Relaxed structures: Pnma HfSi(210) on I-42d CuBS2(101)

1 cell of HfSi(210) on 2 of CuBS2(101), with [001] along [010]; the film is strained by +1.2% and −4.7% in the plane and +1.3% along its normal. The learned potential PET-MAD placed the film on the substrate, for up to three pairs of terminations. DFT then relaxed up to 6 Å on each side of the interface, with the rest of the substrate held and the rest of the film rigid, and the same atoms of each slab alone.

The interface (20 B, 20 Cu, 20 Hf, 40 S and 20 Si atoms), relaxed in r2SCAN+rVV10:
120
Lattice="4.9743 0 0 0 10.2938 0 0 0 48" pbc="T T F"
S 1.211 3.147 7.249
S 3.699 8.294 7.249
S 3.466 1.064 7.878
S 0.979 6.211 7.878
B 0.268 4.503 8.066
B 2.755 9.65 8.066
B 2.464 2.561 8.554
B 4.951 7.708 8.554
S 3.653 4.152 8.896
S 1.166 9.299 8.896
Cu 4.912 0.728 9.624
Cu 2.424 5.875 9.624
S 1.515 2.241 10.211
S 4.003 7.388 10.211
Cu 0.007 3.855 10.705
Cu 2.494 9.002 10.705
S 3.728 0.425 11.519
S 1.241 5.572 11.519
B 2.484 1.873 11.837
B 4.971 7.02 11.837
S 3.468 3.468 12.373
S 0.981 8.615 12.373
B 2.487 5.055 12.917
B 0 10.202 12.917
S 1.244 1.368 13.231
S 3.731 6.515 13.231
Cu 0 3.083 14.006
Cu 2.487 8.229 14.006
S 1.507 4.67 14.55
S 3.994 9.817 14.55
Cu 2.487 1.11 15.095
Cu 0 6.257 15.095
S 3.731 2.824 15.869
S 1.244 7.971 15.869
B 2.487 4.284 16.183
B 0 9.431 16.183
S 0.981 0.725 16.728
S 3.468 5.872 16.728
B 0 2.312 17.272
B 2.487 7.459 17.272
S 1.244 3.772 17.586
S 3.731 8.919 17.586
Cu 2.487 0.339 18.361
Cu 0 5.486 18.361
S 3.994 1.927 18.905
S 1.507 7.073 18.905
Cu 2.487 3.514 19.45
Cu 0 8.661 19.45
S 1.244 0.081 20.224
S 3.731 5.228 20.224
B 0 1.541 20.538
B 2.487 6.688 20.538
S 0.981 3.128 21.083
S 3.468 8.275 21.083
B 0 4.716 21.627
B 2.487 9.863 21.627
S 3.731 1.029 21.941
S 1.244 6.176 21.941
Cu 2.487 2.743 22.716
Cu 0 7.89 22.716
S 3.984 4.337 23.255
S 1.497 9.489 23.264
Cu 4.891 0.718 23.84
Cu 2.388 5.846 23.865
S 1.206 2.434 24.506
S 3.665 7.594 24.484
B 4.961 3.924 24.878
B 2.464 9.067 24.897
S 3.457 0.316 25.538
S 0.953 5.457 25.567
B 2.411 1.923 25.91
B 4.883 7.102 25.88
S 3.712 3.334 26.237
S 1.105 8.612 26.243
S 3.853 6.819 27.436
Cu 4.72 0.017 27.574
S 1.5 1.694 27.593
Cu 3 4.741 27.817
Cu 2.276 8.33 28.128
Cu 0.745 3.732 28.212
Si 3.309 10.025 29.496
Hf 3.071 2.441 29.667
Si 4.336 4.865 29.689
Hf 4.439 7.554 29.785
Hf 0.733 0.35 30.351
Hf 1.883 5.476 30.431
Si 1.89 8.197 30.434
Si 0.66 3.036 30.51
Si 4.279 2.011 32.167
Si 3.239 7.176 32.185
Hf 3.182 9.871 32.277
Hf 4.376 4.726 32.352
Hf 1.878 2.695 32.932
Hf 0.69 7.854 32.909
Si 0.752 0.257 33.053
Si 1.824 5.403 33.081
Si 3.237 4.381 34.754
Si 4.305 9.528 34.754
Hf 4.373 1.94 34.904
Hf 3.17 7.083 34.905
Hf 0.682 5.06 35.476
Hf 1.886 10.204 35.477
Si 1.818 2.617 35.625
Si 0.75 7.764 35.625
Si 3.232 1.631 37.283
Si 4.311 6.779 37.282
Hf 3.148 4.337 37.474
Hf 4.394 9.485 37.476
Hf 0.671 2.318 38.048
Hf 1.896 7.464 38.049
Si 0.707 5.027 38.163
Si 1.862 10.173 38.163
Hf 3.176 1.622 39.932
Hf 4.37 6.772 39.932
Si 4.355 4.039 40.028
Si 3.187 9.184 40.032
Hf 1.908 4.761 40.483
Hf 0.659 9.908 40.483
Si 0.762 2.261 40.881
Si 1.81 7.41 40.884

The strained slab of Pnma HfSi(210) alone (20 Hf and 20 Si atoms), relaxed in r2SCAN+rVV10:
40
Lattice="4.9743 0 0 0 10.2938 0 0 0 25.6" pbc="T T F"
Si 4.267 4.862 7.098
Si 3.261 10.009 7.098
Hf 3.141 2.364 7.497
Hf 4.387 7.511 7.497
Si 0.697 3.08 7.924
Si 1.856 8.227 7.924
Hf 0.688 0.362 8.048
Hf 1.866 5.509 8.048
Si 4.343 2.072 9.806
Si 3.184 7.219 9.806
Hf 4.368 4.774 9.936
Hf 3.16 9.921 9.936
Hf 1.898 2.744 10.508
Hf 0.656 7.891 10.508
Si 0.745 0.302 10.698
Si 1.808 5.449 10.698
Si 3.23 4.44 12.364
Si 4.297 9.588 12.364
Hf 4.366 2 12.514
Hf 3.163 7.142 12.515
Hf 0.674 5.12 13.086
Hf 1.879 10.263 13.086
Si 1.811 2.676 13.235
Si 0.743 7.824 13.235
Si 3.224 1.691 14.893
Si 4.303 6.838 14.892
Hf 3.141 4.396 15.084
Hf 4.386 9.544 15.086
Hf 0.664 2.377 15.659
Hf 1.888 7.524 15.659
Si 0.699 5.086 15.773
Si 1.854 10.233 15.773
Hf 3.169 1.682 17.542
Hf 4.362 6.831 17.542
Si 4.348 4.098 17.637
Si 3.179 9.244 17.642
Hf 1.9 4.82 18.093
Hf 0.651 9.968 18.093
Si 0.754 2.32 18.491
Si 1.803 7.47 18.494

The interface (20 B, 20 Cu, 20 Hf, 40 S and 20 Si atoms), relaxed in r2SCAN+rVV10:
120
Lattice="4.9743 0 0 0 10.2938 0 0 0 48" pbc="T T F"
S 4.327 5.088 7.272
S 1.839 10.235 7.272
Cu 2.574 3.954 7.422
Cu 0.087 9.101 7.422
Cu 0.241 1.209 8.243
Cu 2.728 6.356 8.243
S 1.191 3.138 8.792
S 3.678 8.284 8.792
B 4.929 4.648 9.038
B 2.442 9.795 9.038
S 3.47 1.075 9.609
S 0.982 6.222 9.609
B 2.497 2.661 10.17
B 0.01 7.808 10.17
S 3.721 4.126 10.48
S 1.234 9.273 10.48
Cu 4.962 0.695 11.252
Cu 2.475 5.842 11.252
S 1.515 2.265 11.796
S 4.002 7.412 11.796
Cu 0 3.853 12.34
Cu 2.487 9 12.34
S 3.731 0.42 13.114
S 1.244 5.567 13.114
B 2.487 1.881 13.428
B 0 7.027 13.428
S 3.468 3.468 13.973
S 0.981 8.615 13.973
B 2.487 5.055 14.517
B 0 10.202 14.517
S 1.244 1.368 14.831
S 3.731 6.515 14.831
Cu 0 3.083 15.606
Cu 2.487 8.229 15.606
S 1.507 4.67 16.15
S 3.994 9.817 16.15
Cu 2.487 1.11 16.695
Cu 0 6.257 16.695
S 3.731 2.824 17.469
S 1.244 7.971 17.469
B 2.487 4.284 17.783
B 0 9.431 17.783
S 0.981 0.725 18.328
S 3.468 5.872 18.328
B 0 2.312 18.872
B 2.487 7.459 18.872
S 1.244 3.772 19.186
S 3.731 8.919 19.186
Cu 2.487 0.339 19.961
Cu 0 5.486 19.961
S 3.994 1.927 20.505
S 1.507 7.073 20.505
Cu 2.487 3.514 21.049
Cu 0 8.661 21.049
S 1.244 0.081 21.824
S 3.731 5.228 21.824
B 0 1.541 22.138
B 2.487 6.688 22.138
S 0.981 3.128 22.683
S 3.468 8.275 22.683
B 0 4.719 23.217
B 2.482 9.865 23.229
S 3.733 1.013 23.556
S 1.244 6.176 23.555
Cu 2.502 2.742 24.284
Cu 0.019 7.905 24.316
S 3.973 4.344 24.819
S 1.534 9.496 24.884
Cu 2.463 5.905 25.441
Cu 4.871 0.698 25.471
S 1.166 2.433 26.057
S 3.744 7.611 26.163
B 4.937 3.891 26.422
B 2.565 9.123 26.494
S 0.966 5.448 27.087
S 3.456 0.376 27.219
B 2.326 2.039 27.53
B 0.05 7.129 27.517
S 3.536 3.503 27.713
S 1.307 8.572 27.855
Si 1.104 2.123 29.319
Si 4.608 7.306 29.515
Hf 4.764 10.036 29.595
Hf 0.989 4.906 29.697
Hf 3.619 2.863 30.271
Hf 2.183 8.009 30.32
Si 2.374 0.421 30.385
Si 3.386 5.556 30.406
Si 4.854 4.559 32.111
Si 0.935 9.723 32.072
Hf 1.041 2.126 32.229
Hf 4.764 7.268 32.252
Hf 3.506 0.093 32.838
Hf 2.291 5.243 32.859
Si 3.452 2.803 32.974
Si 2.344 7.962 32.991
Si 4.853 1.798 34.667
Si 0.947 6.945 34.667
Hf 4.786 4.5 34.818
Hf 1.015 9.651 34.817
Hf 2.298 2.477 35.389
Hf 3.503 7.621 35.39
Si 3.435 0.034 35.538
Si 2.366 5.181 35.538
Si 0.953 4.196 37.196
Si 4.848 9.342 37.196
Hf 4.764 1.754 37.387
Hf 1.036 6.902 37.39
Hf 3.512 4.881 37.962
Hf 2.288 10.029 37.962
Si 2.323 2.444 38.076
Si 3.478 7.59 38.076
Hf 1.012 4.189 39.846
Hf 4.792 9.333 39.846
Si 0.997 1.456 39.941
Si 4.803 6.601 39.946
Hf 3.524 2.178 40.396
Hf 2.275 7.325 40.396
Si 3.427 4.827 40.797
Si 2.378 9.972 40.794
